Relaxed structures: C2/m CuAl(11-2) on Pa-3 ZnSe2(110)

1 cell of CuAl(11-2) on 1 of ZnSe2(110), with [1-10] along [001]; the film is strained by +4.0% and −0.4% in the plane and −1.0% along its normal. The learned potential PET-MAD placed the film on the substrate, for up to three pairs of terminations. DFT then relaxed up to 6 Å on each side of the interface, with the rest of the substrate held and the rest of the film rigid, and the same atoms of each slab alone.

The interface (25 Al, 25 Cu, 40 Se and 20 Zn atoms), relaxed in r2SCAN+rVV10:
110
Lattice="6.2798 0 0 0 8.881 0 0 0 48" pbc="T T F"
Se 5.268 6.658 6.702
Se 5.517 1.338 7.616
Se 0.806 3.151 7.687
Zn 3.226 6.68 8.04
Zn 3.244 2.303 8.193
Se 0.604 6.737 8.474
Se 3.87 4.518 9.086
Zn 6.217 0.055 9.768
Zn 0.167 4.402 9.855
Se 2.385 0.927 10.032
Se 3.82 7.939 10.083
Se 2.464 4.444 11.002
Se 5.613 2.226 11.212
Zn 3.14 2.22 12.194
Se 5.596 5.694 12.194
Zn 3.14 6.661 12.194
Se 0.683 7.627 12.194
Se 0.683 2.22 13.161
Se 3.823 0 13.448
Zn 0 0 14.414
Se 3.823 3.474 14.414
Zn 0 4.441 14.414
Se 2.457 5.407 14.414
Se 2.457 0 15.381
Se 5.596 6.661 15.668
Se 5.596 1.254 16.635
Zn 3.14 2.22 16.635
Se 0.683 3.187 16.635
Zn 3.14 6.661 16.635
Se 0.683 6.661 17.601
Se 3.823 4.441 17.889
Zn 0 0 18.855
Se 2.457 0.966 18.855
Zn 0 4.441 18.855
Se 3.823 7.915 18.855
Se 2.457 4.441 19.821
Se 5.596 2.22 20.109
Zn 3.14 2.22 21.075
Se 5.596 5.694 21.075
Zn 3.14 6.661 21.075
Se 0.683 7.627 21.075
Se 0.683 2.22 22.042
Se 3.823 0 22.329
Se 3.852 3.483 23.237
Zn 0.084 4.433 23.264
Zn 0.057 8.853 23.254
Se 2.51 5.42 23.383
Se 2.482 8.855 24.29
Se 5.56 6.564 24.517
Zn 3.219 2.271 25.334
Se 5.536 1.161 25.404
Se 0.722 3.01 25.469
Zn 3.346 6.138 25.889
Se 0.746 6.558 26.379
Zn 5.89 4.461 27.061
Se 3.565 4.011 27.197
Zn 5.916 8.556 27.375
Se 3.708 7.812 27.724
Se 1.053 0.884 28.833
Se 0.442 4.382 29.319
Cu 3.116 4.377 29.859
Al 3.857 7.023 30.008
Cu 1.383 2.657 30.599
Cu 1.811 8.38 30.655
Al 1.483 6.015 30.756
Al 5.945 0.776 30.853
Al 3.794 2.243 31.02
Al 5.079 4.871 31.197
Cu 5.848 7.285 31.518
Cu 3.884 8.779 31.926
Cu 1.813 1.303 32.528
Al 2.405 3.973 32.563
Al 6.198 2.765 32.905
Cu 0.439 5.404 33.011
Al 1.814 7.707 32.992
Cu 5.892 0.179 33.395
Al 4.512 6.87 33.502
Cu 4.534 4.248 33.811
Al 3.757 1.661 33.88
Cu 2.524 5.73 34.429
Al 1.274 0.964 35.006
Cu 0.456 7.138 34.966
Al 0.491 4.597 35.406
Cu 5.433 2.366 35.516
Al 5.001 8.655 35.679
Cu 4.567 6.065 35.84
Al 3.228 3.835 35.953
Al 2.454 7.51 36.334
Cu 3.249 1.256 36.376
Cu 1.202 2.693 36.891
Cu 5.418 4.136 37.426
Al 6.228 6.784 37.502
Al 5.466 1.565 37.908
Cu 4.111 8.223 37.996
Al 3.751 5.666 38.216
Cu 3.25 3.025 38.291
Al 1.894 0.816 38.428
Al 1.187 4.529 38.705
Cu 1.93 7.124 38.81
Cu 6.124 8.456 39.46
Cu 4.118 1.096 39.924
Al 4.904 3.661 39.953
Cu 2.844 5.117 40.455
Al 3.923 7.512 40.506
Cu 1.965 0.079 40.752
Al 0.071 1.619 40.846
Al 2.505 2.63 40.781
Al 0.881 6.668 41.031
Cu 0.673 4.116 41.137
Cu 5.052 5.614 41.373

The slab of Pa-3 ZnSe2(110) alone (40 Se and 20 Zn atoms), relaxed in r2SCAN+rVV10:
60
Lattice="6.2798 0 0 0 8.881 0 0 0 35.84" pbc="T T F"
Se 5.268 6.658 6.879
Se 5.517 1.338 7.794
Se 0.806 3.151 7.864
Zn 3.226 6.68 8.218
Zn 3.244 2.303 8.371
Se 0.604 6.737 8.652
Se 3.87 4.518 9.264
Zn 6.217 0.055 9.946
Zn 0.167 4.402 10.033
Se 2.385 0.927 10.21
Se 3.82 7.939 10.261
Se 2.464 4.444 11.179
Se 5.613 2.226 11.39
Zn 3.14 2.22 12.372
Se 5.596 5.694 12.372
Zn 3.14 6.661 12.372
Se 0.683 7.627 12.372
Se 0.683 2.22 13.338
Se 3.823 0 13.626
Zn 0 0 14.592
Se 3.823 3.474 14.592
Zn 0 4.441 14.592
Se 2.457 5.407 14.592
Se 2.457 0 15.558
Se 5.596 6.661 15.846
Se 5.596 1.254 16.812
Zn 3.14 2.22 16.812
Se 0.683 3.187 16.812
Zn 3.14 6.661 16.812
Se 0.683 6.661 17.779
Se 3.823 4.441 18.066
Zn 0 0 19.032
Se 2.457 0.966 19.032
Zn 0 4.441 19.032
Se 3.823 7.915 19.032
Se 2.457 4.441 19.999
Se 5.596 2.22 20.287
Zn 3.14 2.22 21.253
Se 5.596 5.694 21.253
Zn 3.14 6.661 21.253
Se 0.683 7.627 21.253
Se 0.683 2.22 22.219
Se 3.823 0 22.507
Zn 6.256 4.451 23.388
Zn 0.027 8.873 23.429
Se 3.804 3.465 23.503
Se 2.489 5.427 23.518
Se 2.476 0.003 24.458
Se 5.619 6.662 24.675
Se 5.535 1.29 25.622
Se 0.672 3.175 25.561
Zn 3.325 6.725 25.833
Zn 3.061 2.161 25.928
Se 0.73 6.593 26.596
Se 3.773 4.356 27.194
Zn 0.115 8.808 27.451
Zn 0.112 4.407 27.617
Se 3.943 7.948 28
Se 2.375 0.894 28.086
Se 2.148 4.389 28.973

The strained slab of C2/m CuAl(11-2) alone (25 Al and 25 Cu atoms), relaxed in r2SCAN+rVV10:
50
Lattice="6.2798 0 0 0 8.881 0 0 0 25.6" pbc="T T F"
Cu 2.991 4.354 7.203
Al 1.098 5.779 7.428
Al 3.636 6.703 7.521
Al 3.236 1.949 7.563
Cu 1.678 8.378 7.594
Cu 0.943 3.191 7.846
Al 5.906 1.023 7.897
Al 5.112 4.454 8.244
Cu 5.857 7.349 8.392
Cu 3.837 8.788 8.84
Cu 1.751 1.235 9.471
Al 2.53 3.964 9.615
Al 1.798 7.564 9.888
Cu 0.427 5.39 9.99
Al 0.019 2.768 10.143
Cu 5.857 0.175 10.353
Al 4.526 6.825 10.422
Al 3.755 1.646 10.795
Cu 4.565 4.261 10.884
Cu 2.513 5.726 11.455
Cu 0.456 7.138 11.95
Al 1.269 0.871 12.007
Al 0.488 4.578 12.39
Cu 5.429 2.346 12.5
Al 4.997 8.635 12.663
Cu 4.563 6.045 12.825
Al 3.225 3.815 12.937
Al 2.45 7.49 13.318
Cu 3.245 1.236 13.361
Cu 1.198 2.673 13.875
Cu 5.415 4.116 14.41
Al 6.224 6.764 14.486
Al 5.462 1.546 14.893
Cu 4.107 8.203 14.98
Al 3.747 5.646 15.2
Cu 3.246 3.005 15.275
Al 1.891 0.796 15.413
Al 1.183 4.51 15.689
Cu 1.926 7.104 15.794
Cu 6.121 8.436 16.445
Cu 4.114 1.076 16.908
Al 4.901 3.642 16.937
Cu 2.84 5.097 17.439
Al 3.919 7.492 17.49
Cu 1.961 0.059 17.736
Al 0.067 1.599 17.831
Al 2.502 2.61 17.766
Al 0.878 6.649 18.015
Cu 0.67 4.096 18.121
Cu 5.049 5.594 18.357

The interface (25 Al, 25 Cu, 40 Se and 20 Zn atoms), relaxed in r2SCAN+rVV10:
110
Lattice="6.2798 0 0 0 8.881 0 0 0 48" pbc="T T F"
Se 5.268 6.658 6.582
Se 5.517 1.338 7.497
Se 0.806 3.151 7.568
Zn 3.226 6.68 7.921
Zn 3.244 2.303 8.074
Se 0.604 6.737 8.355
Se 3.87 4.518 8.967
Zn 6.217 0.055 9.649
Zn 0.167 4.402 9.736
Se 2.385 0.927 9.913
Se 3.82 7.939 9.964
Se 2.464 4.444 10.882
Se 5.613 2.226 11.093
Zn 3.14 2.22 12.075
Se 5.596 5.694 12.075
Zn 3.14 6.661 12.075
Se 0.683 7.627 12.075
Se 0.683 2.22 13.041
Se 3.823 0 13.329
Zn 0 0 14.295
Se 3.823 3.474 14.295
Zn 0 4.441 14.295
Se 2.457 5.407 14.295
Se 2.457 0 15.262
Se 5.596 6.661 15.549
Se 5.596 1.254 16.515
Zn 3.14 2.22 16.515
Se 0.683 3.187 16.515
Zn 3.14 6.661 16.515
Se 0.683 6.661 17.482
Se 3.823 4.441 17.769
Zn 0 0 18.736
Se 2.457 0.966 18.736
Zn 0 4.441 18.736
Se 3.823 7.915 18.736
Se 2.457 4.441 19.702
Se 5.596 2.22 19.99
Zn 3.14 2.22 20.956
Se 5.596 5.694 20.956
Zn 3.14 6.661 20.956
Se 0.683 7.627 20.956
Se 0.683 2.22 21.922
Se 3.823 0 22.21
Zn 0.098 0.008 23.123
Se 2.412 5.392 23.083
Se 3.807 3.488 23.173
Zn 6.242 4.434 23.199
Se 2.524 0.023 24.213
Se 5.606 6.804 24.323
Zn 3.13 6.558 25.158
Se 0.665 3.221 25.431
Se 5.401 1.401 25.607
Zn 3.283 2.833 25.579
Se 0.687 6.91 26.256
Se 3.493 4.857 26.893
Zn 5.858 4.875 27.014
Zn 0.042 0.13 27.596
Se 2.27 0.885 28.329
Se 0.356 4.066 29.087
Se 4.956 7.545 29.085
Cu 0.545 1.488 29.844
Cu 2.82 2.332 30.545
Al 3.016 8.645 30.461
Al 4.713 3.827 30.665
Al 2.126 4.809 30.671
Cu 4.061 6.3 30.979
Al 6.236 8.088 31.175
Cu 4.953 1.404 31.372
Al 0.829 2.729 31.93
Cu 6.192 5.377 31.912
Cu 1.944 6.926 32.094
Cu 4.036 8.266 32.784
Al 3.225 1.933 32.99
Cu 5.286 3.431 33.348
Al 3.992 5.742 33.312
Al 5.785 0.836 33.599
Cu 6.247 7.176 33.681
Al 1.316 4.934 33.816
Al 2.069 8.547 34.198
Cu 1.235 2.343 34.336
Cu 3.306 3.813 34.81
Cu 5.355 5.227 35.354
Al 4.56 7.857 35.397
Al 5.336 2.654 35.78
Cu 0.394 0.423 35.89
Al 0.826 6.712 36.053
Cu 1.26 4.122 36.215
Al 2.599 1.892 36.327
Al 3.373 5.567 36.708
Cu 2.569 8.201 36.743
Cu 4.621 0.739 37.257
Cu 0.416 2.192 37.796
Al 5.885 4.833 37.903
Cu 1.709 6.293 38.338
Al 0.359 8.518 38.289
Al 2.121 3.707 38.545
Cu 2.539 1.079 38.696
Al 3.914 7.773 38.812
Al 4.626 2.525 39.033
Cu 3.879 5.208 39.207
Cu 5.968 6.547 39.849
Cu 1.705 7.995 40.295
Al 0.939 2.007 40.399
Cu 3.064 3.272 40.828
Al 1.764 5.458 40.781
Al 5.397 4.464 41.047
Cu 3.817 6.95 41.103
Al 3.24 0.702 41.188
Al 5.749 8.632 41.159
Cu 5.13 2.099 41.486

The strained slab of C2/m CuAl(11-2) alone (25 Al and 25 Cu atoms), relaxed in r2SCAN+rVV10:
50
Lattice="6.2798 0 0 0 8.881 0 0 0 25.6" pbc="T T F"
Cu 0.929 0.847 7.25
Cu 2.815 2.357 7.445
Al 3.057 8.684 7.492
Al 4.645 3.864 7.731
Al 2.17 4.86 7.688
Cu 4.077 6.381 7.821
Cu 4.981 1.367 8.094
Al 6.017 7.849 8.07
Al 0.741 2.83 8.614
Cu 6.236 5.386 8.659
Cu 1.968 6.924 9.091
Cu 4.042 8.242 9.776
Al 3.304 1.968 9.854
Al 4.007 5.679 10.161
Cu 5.365 3.479 10.306
Al 5.86 0.841 10.361
Cu 6.237 7.144 10.581
Al 1.311 4.936 10.689
Al 2.067 8.599 11.09
Cu 1.274 2.358 11.156
Cu 3.313 3.809 11.712
Cu 5.359 5.24 12.231
Al 4.564 7.87 12.274
Al 5.339 2.668 12.658
Cu 0.398 0.437 12.767
Al 0.83 6.726 12.931
Cu 1.264 4.136 13.092
Al 2.603 1.906 13.205
Al 3.377 5.58 13.586
Cu 2.573 8.215 13.62
Cu 4.624 0.753 14.135
Cu 0.42 2.205 14.673
Al 5.889 4.847 14.78
Cu 1.712 6.306 15.215
Al 0.363 8.532 15.167
Al 2.125 3.721 15.422
Cu 2.543 1.093 15.573
Al 3.918 7.787 15.69
Al 4.629 2.539 15.911
Cu 3.883 5.222 16.085
Cu 5.972 6.561 16.727
Cu 1.709 8.009 17.172
Al 0.943 2.021 17.276
Cu 3.068 3.286 17.705
Al 1.768 5.472 17.658
Al 5.401 4.478 17.925
Cu 3.821 6.964 17.981
Al 5.753 8.646 18.037
Al 3.244 0.716 18.065
Cu 5.133 2.112 18.363

The interface (25 Al, 25 Cu, 40 Se and 20 Zn atoms), relaxed in r2SCAN+rVV10:
110
Lattice="6.2798 0 0 0 8.881 0 0 0 48" pbc="T T F"
Se 5.268 6.658 6.666
Se 5.517 1.338 7.581
Se 0.806 3.151 7.652
Zn 3.226 6.68 8.005
Zn 3.244 2.303 8.158
Se 0.604 6.737 8.439
Se 3.87 4.518 9.051
Zn 6.217 0.055 9.733
Zn 0.167 4.402 9.82
Se 2.385 0.927 9.997
Se 3.82 7.939 10.048
Se 2.464 4.444 10.966
Se 5.613 2.226 11.177
Zn 3.14 2.22 12.159
Se 5.596 5.694 12.159
Zn 3.14 6.661 12.159
Se 0.683 7.627 12.159
Se 0.683 2.22 13.125
Se 3.823 0 13.413
Zn 0 0 14.379
Se 3.823 3.474 14.379
Zn 0 4.441 14.379
Se 2.457 5.407 14.379
Se 2.457 0 15.346
Se 5.596 6.661 15.633
Se 5.596 1.254 16.599
Zn 3.14 2.22 16.599
Se 0.683 3.187 16.599
Zn 3.14 6.661 16.599
Se 0.683 6.661 17.566
Se 3.823 4.441 17.854
Zn 0 0 18.82
Se 2.457 0.966 18.82
Zn 0 4.441 18.82
Se 3.823 7.915 18.82
Se 2.457 4.441 19.786
Se 5.596 2.22 20.074
Zn 3.14 2.22 21.04
Se 5.596 5.694 21.04
Zn 3.14 6.661 21.04
Se 0.683 7.627 21.04
Se 0.683 2.22 22.006
Se 3.823 0 22.294
Se 3.861 3.494 23.174
Zn 0.062 4.455 23.241
Zn 0.038 8.867 23.228
Se 2.498 5.418 23.336
Se 2.503 8.834 24.272
Se 5.538 6.641 24.486
Zn 3.246 2.24 25.232
Se 5.564 1.15 25.434
Se 0.743 3.021 25.413
Zn 3.286 6.228 25.825
Se 0.752 6.664 26.331
Se 3.677 4.014 27
Zn 6.005 4.393 27.139
Zn 6.023 8.684 27.557
Se 4.064 7.455 28.286
Se 1.014 1.493 28.719
Se 1.056 5.235 28.98
Cu 3.093 3.964 29.41
Cu 5.068 5.64 29.894
Al 3.029 8.238 30.446
Al 0.365 0.378 30.763
Cu 1.039 6.874 30.779
Cu 2.372 1.972 30.923
Al 0.774 4.314 31.18
Al 4.44 3.379 31.341
Cu 3.17 5.683 31.424
Cu 4.412 0.8 31.887
Al 5.233 7.144 31.907
Cu 0.192 2.285 32.415
Cu 2.287 3.659 32.987
Al 1.488 6.301 33.121
Al 2.239 1.095 33.272
Cu 3.576 7.804 33.556
Al 4.039 5.173 33.67
Cu 4.437 2.589 33.84
Al 5.765 0.387 33.947
Al 0.287 4.039 34.364
Cu 5.741 6.702 34.424
Cu 1.511 8.152 34.912
Cu 3.549 0.693 35.485
Al 2.755 3.323 35.528
Al 3.53 7.002 35.912
Cu 4.868 4.771 36.021
Al 5.3 2.179 36.185
Cu 5.734 8.47 36.346
Al 0.793 6.24 36.459
Al 1.573 1.058 36.817
Cu 0.768 3.673 36.874
Cu 2.818 5.097 37.351
Al 4.049 0.274 38.01
Cu 4.888 6.575 37.95
Al 4.846 4.008 38.422
Cu 6.182 1.77 38.45
Al 0.398 8.044 38.642
Cu 0.746 5.437 38.824
Al 2.121 3.283 38.957
Cu 2.052 0.765 39.382
Al 3.021 6.28 39.538
Cu 4.172 1.989 39.947
Cu 6.181 3.449 40.429
Al 5.483 6.309 40.598
Al 3.77 8.561 40.806
Al 6.271 0.892 40.898
Cu 1.382 7.551 40.851
Al 3.933 4.129 41.181
Cu 2.009 2.495 41.273
Al 1.476 5.035 41.391

The strained slab of C2/m CuAl(11-2) alone (25 Al and 25 Cu atoms), relaxed in r2SCAN+rVV10:
50
Lattice="6.2798 0 0 0 8.881 0 0 0 25.6" pbc="T T F"
Cu 3.021 3.988 6.936
Cu 5.177 5.279 7.513
Cu 0.935 6.666 7.919
Al 0.907 4.098 8.044
Al 0.355 0.341 8.165
Cu 2.304 1.916 8.238
Al 2.795 8.205 8.248
Cu 3.095 5.727 8.632
Al 4.448 3.268 8.657
Al 5.193 7.148 9.104
Cu 4.429 0.81 9.17
Cu 0.214 2.296 9.7
Cu 2.247 3.707 10.219
Al 1.451 6.306 10.343
Al 2.239 1.13 10.617
Cu 3.543 7.803 10.799
Al 4.026 5.18 10.88
Cu 4.434 2.59 11.105
Al 5.783 0.358 11.193
Al 0.276 4.061 11.596
Cu 5.732 6.683 11.658
Cu 1.505 8.134 12.207
Cu 3.545 0.684 12.728
Al 2.751 3.315 12.771
Al 3.526 6.993 13.155
Cu 4.864 4.762 13.265
Al 5.296 2.17 13.428
Cu 5.73 8.461 13.589
Al 0.789 6.231 13.702
Al 1.569 1.049 14.06
Cu 0.764 3.665 14.117
Cu 2.815 5.088 14.595
Cu 4.884 6.567 15.193
Al 4.045 0.265 15.254
Cu 6.178 1.761 15.694
Al 4.842 4 15.665
Al 0.394 8.035 15.885
Cu 0.742 5.428 16.067
Al 2.117 3.274 16.2
Cu 2.048 0.756 16.625
Al 3.017 6.272 16.782
Cu 4.168 1.98 17.191
Cu 6.178 3.44 17.672
Al 5.479 6.3 17.841
Al 3.766 8.553 18.049
Al 6.267 0.883 18.142
Cu 1.378 7.543 18.094
Al 3.929 4.12 18.424
Cu 2.005 2.486 18.516
Al 1.472 5.027 18.634
